Relaxed surfaces of TlPd2P2 (I4/mmm)

Miller indices refer to the conventional cell with roughly a = 4.1 Å, c = 12.2 Å. A slab's termination, or an adsorbate's site, needn't be the most stable one. Unless it was free, the lattice is the bulk crystal's, which may come from another functional.

A (001) slab (8 P, 8 Pd and 4 Tl atoms), relaxed in RPBE with the first 8 atoms held:
20
Lattice="4.2458 0 0 0 8.4917 0 0 0 24.9207" pbc="T T F"
Pd 2.123 0 10.325
Pd 0 2.123 10.325
Pd 2.123 4.246 10.325
Pd 0 6.369 10.325
P 0 0 11.471
P 0 4.246 11.471
Tl 2.123 2.123 13.449
Tl 2.123 6.369 13.449
Tl 4.242 0.002 7.711
Tl 0.004 4.248 7.711
P 2.124 2.124 9.127
P 2.122 6.37 9.127
P 3.675 0.383 15.71
P 0.571 4.629 15.71
Pd 0.575 2.379 16.581
Pd 2.693 4.066 16.623
Pd 3.671 6.625 16.581
Pd 1.553 8.312 16.623
P 2.705 1.796 17.438
P 1.541 6.042 17.438

A (001) slab with H added as an adsorbate (1 H, 16 P, 16 Pd and 8 Tl atoms), relaxed in RPBE with the first 24 atoms held:
41
Lattice="8.4917 0 0 0 8.4917 0 0 0 24.9207" pbc="T T F"
P 2.705 1.796 6.232
P 6.951 1.796 6.232
P 1.541 6.042 6.232
P 5.787 6.042 6.232
Pd 2.693 4.066 7.047
Pd 6.939 4.066 7.047
Pd 1.553 8.312 7.047
Pd 5.798 8.312 7.047
Pd 0.575 2.379 7.089
Pd 4.82 2.379 7.089
Pd 3.671 6.625 7.089
Pd 7.917 6.625 7.089
P 3.675 0.383 7.96
P 7.92 0.383 7.96
P 0.571 4.629 7.96
P 4.817 4.629 7.96
Tl 2.123 2.123 10.221
Tl 6.369 2.123 10.221
Tl 2.123 6.369 10.221
Tl 6.369 6.369 10.221
P 0 0 12.199
P 4.246 0 12.199
P 0 4.246 12.199
P 4.246 4.246 12.199
Pd 6.366 0.019 13.297
Pd 6.37 4.24 13.296
Pd 0.009 6.37 13.311
Pd 4.232 6.369 13.31
Pd 2.123 -0.001 13.401
Pd 4.255 2.122 13.413
Pd 8.487 2.124 13.414
Pd 2.126 4.259 13.407
P 6.371 2.131 14.524
P 2.121 6.376 14.528
P 6.365 6.376 14.52
P 2.125 2.128 14.573
Tl 8.396 4.342 15.947
Tl 4.342 8.399 15.95
Tl 8.393 8.4 15.948
H 2.136 2.121 16.026
Tl 4.348 4.344 15.951
